Relaxed surfaces of AlZn2NO2 (Pca21)

Miller indices refer to the conventional cell with roughly a = 5.5 Å, b = 9.5 Å, c = 5.2 Å. A slab's termination, or an adsorbate's site, needn't be the most stable one. Unless it was free, the lattice is the bulk crystal's, which may come from another functional.

A (010) slab (8 Al, 8 N, 16 O and 16 Zn atoms), relaxed in r2SCAN with the first 24 atoms held:
48
Lattice="5.1222 0 0 0 5.4974 0 0 0 31.4486" pbc="T T F"
Al 2.521 0.471 11.863
N 4.396 0.539 11.913
N 1.835 2.209 11.913
Al 5.083 2.278 11.863
Al 2.521 3.219 13.34
N 4.396 3.288 13.29
N 1.835 4.958 13.29
Al 5.083 5.027 13.34
Zn 2.53 0.414 14.864
O 4.577 0.381 14.879
Zn 5.091 2.335 14.864
O 2.016 2.368 14.879
O 4.578 3.148 16.588
Zn 2.602 3.218 16.57
Zn 0.041 5.028 16.57
O 2.017 5.098 16.588
O 4.578 0.399 18.215
Zn 2.602 0.47 18.233
Zn 0.041 2.279 18.233
O 2.017 2.35 18.215
O 4.577 3.129 19.924
Zn 2.53 3.163 19.939
O 2.016 5.117 19.924
Zn 5.091 5.083 19.939
O 4.576 3.119 6.969
O 2.015 5.127 6.969
Zn 2.754 3.419 7.19
Zn 0.193 4.827 7.19
O 4.568 0.385 8.626
Zn 2.599 0.499 8.595
Zn 0.037 2.249 8.595
O 2.007 2.364 8.626
O 4.58 3.119 10.317
O 2.019 5.127 10.317
Zn 2.533 3.174 10.355
Zn 5.094 5.072 10.355
Al 2.526 0.473 21.45
N 4.405 0.531 21.519
N 1.844 2.218 21.519
Al 5.087 2.276 21.45
N 4.405 3.282 22.904
N 1.844 4.964 22.904
Al 2.528 3.225 22.986
Al 5.089 5.021 22.986
Zn 2.664 0.562 24.285
Zn 0.103 2.187 24.285
O 4.566 0.395 24.473
O 2.005 2.354 24.473

A (010) slab (8 Al, 8 N, 16 O and 16 Zn atoms), relaxed in r2SCAN:
48
Lattice="5.1222 0 0 0 5.4974 0 0 0 31.5117" pbc="T T F"
O 4.566 0.357 6.943
O 2.005 2.392 6.943
Zn 2.743 0.676 7.169
Zn 0.181 2.072 7.169
O 4.563 3.11 8.675
Zn 2.512 3.19 8.658
O 2.002 5.136 8.675
Zn 5.073 5.056 8.658
Al 2.508 0.477 10.228
Al 5.069 2.272 10.228
N 4.387 0.53 10.259
N 1.826 2.219 10.259
N 4.384 3.286 11.647
N 1.823 4.96 11.647
Al 2.509 3.222 11.69
Al 5.07 5.025 11.69
Zn 2.519 0.415 13.221
O 4.565 0.379 13.231
Zn 5.08 2.334 13.221
O 2.004 2.369 13.231
O 4.566 3.148 14.943
Zn 2.59 3.218 14.922
Zn 0.029 5.028 14.922
O 2.005 5.099 14.943
O 4.566 0.399 16.568
Zn 2.59 0.469 16.589
Zn 0.029 2.279 16.589
O 2.005 2.35 16.568
O 4.565 3.128 18.281
Zn 2.519 3.164 18.29
O 2.004 5.118 18.281
Zn 5.08 5.082 18.29
Al 2.509 0.473 19.822
Al 5.07 2.276 19.822
N 4.384 0.537 19.865
N 1.823 2.211 19.865
Al 2.508 3.225 21.284
N 4.387 3.279 21.253
N 1.826 4.967 21.253
Al 5.069 5.021 21.284
O 4.563 0.362 22.837
O 2.002 2.387 22.837
Zn 2.512 0.442 22.853
Zn 5.073 2.307 22.853
Zn 2.743 3.425 24.342
Zn 0.181 4.821 24.342
O 4.566 3.106 24.569
O 2.005 5.14 24.569

A (110) slab (12 Al, 12 N, 24 O and 24 Zn atoms), relaxed in r2SCAN:
72
Lattice="5.1222 0 0 0 11.0623 0 0 0 26.7504" pbc="T T F"
O 4.582 6.373 6.884
O 1.954 10.238 7.042
N 4.361 0.995 7.076
Zn 0.055 10.379 7.148
O 1.957 4.486 7.193
Zn 2.755 6.19 7.199
Al 2.631 0.756 7.297
Zn 0.053 4.618 7.306
N 1.808 1.843 8.507
Al 5.057 1.851 8.538
Zn 0.04 7.282 8.5
O 4.572 9.127 8.541
Zn 2.602 9.155 8.543
Al 2.503 3.579 8.635
O 2.012 7.309 8.604
N 4.376 3.585 8.74
O 4.573 0.948 10.096
Zn 2.526 0.955 10.149
N 1.825 4.4 10.193
Al 5.071 4.492 10.235
Zn 2.52 6.245 10.216
O 4.572 6.253 10.156
Zn 0.031 10.109 10.155
O 2.013 10.109 10.202
O 4.569 9.116 11.728
O 2.007 1.924 11.814
Zn 5.08 1.924 11.773
Al 2.51 3.683 11.782
N 4.384 3.763 11.818
Zn 2.593 9.13 11.785
O 2.007 7.238 11.892
Zn 5.076 7.211 11.859
O 4.572 0.841 13.344
N 1.826 4.594 13.265
Al 5.072 4.591 13.346
Zn 2.597 0.883 13.396
Al 2.511 6.336 13.404
Zn 0.036 10.045 13.354
O 2.011 10.087 13.406
N 4.387 6.334 13.486
Zn 2.515 3.717 14.891
O 4.568 3.69 14.859
N 1.823 7.164 14.932
O 4.568 9.004 14.936
Zn 0.032 1.798 14.965
O 2.008 1.812 15.022
Al 5.071 7.244 14.968
Zn 2.519 9.004 14.977
O 4.574 0.819 16.548
Zn 5.081 4.683 16.534
Al 2.51 6.435 16.515
Zn 2.592 0.819 16.595
O 2.011 4.675 16.595
N 4.386 6.527 16.558
Zn 5.087 9.973 16.602
O 2.012 9.98 16.655
N 1.815 7.343 18.011
O 4.573 3.619 18.147
Al 5.064 7.349 18.116
Zn 0.041 1.773 18.208
O 2.011 1.8 18.209
Al 2.496 9.077 18.213
N 4.369 9.084 18.244
Zn 2.601 3.646 18.251
Zn 2.614 6.31 19.445
Al 0.07 10.171 19.453
Zn 2.616 0.549 19.602
Zn 0.194 4.738 19.551
O 4.518 6.442 19.557
O 4.515 0.69 19.708
N 1.8 9.933 19.674
O 2.021 4.555 19.866

A (100) slab (8 Al, 8 N, 16 O and 16 Zn atoms), relaxed in r2SCAN:
48
Lattice="5.1222 0 0 0 9.5997 0 0 0 23.2651" pbc="T T F"
N 1.816 0.657 6.98
O 2.03 4.007 7.076
O 1.989 7.309 7.21
Zn 0.198 3.976 7.328
Al 0.111 0.75 7.361
Zn 0.112 7.33 7.374
Zn 2.52 2.271 7.665
O 4.538 2.299 7.855
Zn 2.59 5.627 7.888
O 4.563 5.609 7.917
Al 2.495 8.855 7.929
N 4.369 8.906 8.064
N 1.812 8.909 9.724
Zn 0.035 5.628 9.846
O 1.999 5.607 9.843
Al 5.068 8.857 9.849
O 1.98 2.28 9.861
Zn 5.096 2.279 9.917
Zn 2.497 7.323 10.638
O 4.547 7.316 10.648
Al 2.488 0.753 10.7
Zn 2.568 3.955 10.68
O 4.549 3.99 10.675
N 4.366 0.697 10.806
N 1.805 0.697 12.459
Al 5.05 0.753 12.565
Zn 0.007 3.955 12.585
O 1.988 3.99 12.59
O 1.986 7.316 12.617
Zn 5.059 7.323 12.628
Zn 2.535 2.279 13.348
O 4.541 2.28 13.404
Zn 2.596 5.628 13.419
O 4.56 5.607 13.422
Al 2.507 8.857 13.416
N 4.373 8.909 13.541
N 1.808 8.906 15.201
O 2.002 5.609 15.348
Al 5.056 8.855 15.336
O 1.977 2.299 15.41
Zn 0.029 5.627 15.377
Zn 5.081 2.271 15.6
Al 2.672 0.75 15.904
Zn 2.759 3.976 15.937
Zn 2.673 7.33 15.891
O 4.55 7.309 16.055
O 4.591 4.007 16.189
N 4.377 0.657 16.285

A (130) slab (16 Al, 16 N, 32 O and 32 Zn atoms), relaxed in r2SCAN:
96
Lattice="5.1222 0 0 0 19.0826 0 0 0 23.448" pbc="T T F"
O 4.593 11.773 7.047
O 4.593 15.007 7.033
O 4.583 18.256 7.037
N 4.365 2.506 7.156
O 4.538 8.6 7.242
N 4.355 5.585 7.338
Al 2.643 2.446 7.423
Zn 2.787 11.848 7.407
Zn 2.781 15.063 7.365
Zn 2.768 18.308 7.362
Al 2.601 5.537 7.497
Zn 2.671 8.594 7.479
Zn 5.066 0.87 7.775
O 1.965 0.892 7.936
N 1.789 3.959 7.946
Al 5.035 4 7.929
Zn 0.032 13.398 7.886
Zn 0.033 16.637 7.856
O 1.993 13.467 8.045
O 1.996 16.685 8.006
Al 5.036 7.105 8.074
Zn 5.073 10.249 8.133
N 1.79 7.03 8.162
O 1.995 10.284 8.221
O 4.553 0.709 9.827
O 4.568 3.959 9.779
O 4.556 16.569 9.798
Zn 2.61 0.779 9.928
Zn 2.54 3.99 9.855
Al 2.502 7.175 9.938
N 4.368 7.262 9.877
O 4.555 13.323 9.886
Zn 2.598 16.624 9.919
Al 2.504 10.268 10.003
N 4.372 10.309 10.024
Zn 2.523 13.342 9.991
Zn 0.008 2.336 10.725
Zn 5.055 5.642 10.724
N 1.807 8.698 10.736
Zn 0.008 18.186 10.731
O 1.99 2.389 10.829
O 1.988 5.657 10.793
Al 5.052 8.739 10.771
Al 5.054 11.841 10.823
O 1.985 18.255 10.797
N 1.806 11.752 10.875
O 1.989 15.039 10.906
Zn 5.06 14.999 10.859
O 4.55 8.717 12.542
O 4.551 2.284 12.619
Zn 2.499 8.757 12.589
Al 2.493 11.914 12.625
N 4.367 12.004 12.573
Zn 2.569 2.338 12.723
O 4.546 5.501 12.651
Zn 2.569 5.569 12.717
Al 2.491 15.016 12.677
N 4.368 15.058 12.712
Zn 2.494 18.114 12.724
O 4.55 18.099 12.655
N 1.811 13.447 13.424
Al 5.065 13.487 13.445
Zn 0.048 3.894 13.52
Zn 0.037 7.132 13.529
Zn 5.084 10.413 13.457
Al 5.063 16.581 13.51
Zn 5.101 0.684 13.593
O 1.992 3.964 13.621
O 1.993 10.432 13.562
N 1.806 16.493 13.571
O 2.007 0.714 13.669
O 1.995 7.186 13.65
O 4.556 13.471 15.227
Zn 2.512 13.507 15.315
N 4.351 16.726 15.286
O 4.557 7.071 15.442
O 4.554 10.289 15.403
Al 2.475 16.65 15.374
Al 2.474 0.673 15.519
N 4.351 0.714 15.502
O 4.526 3.781 15.512
Zn 2.594 7.119 15.592
Zn 2.593 10.357 15.562
Zn 2.505 3.803 15.673
Al 0.082 2.227 16.025
Zn 0.226 11.908 16.041
Zn 0.11 15.162 15.969
Al 0.04 18.218 15.951
Zn 0.207 5.448 16.086
Zn 0.22 8.693 16.083
N 1.794 18.17 16.11
O 1.977 15.156 16.206
N 1.804 2.167 16.292
O 2.022 5.5 16.411
O 2.032 8.749 16.415
O 2.032 11.982 16.401
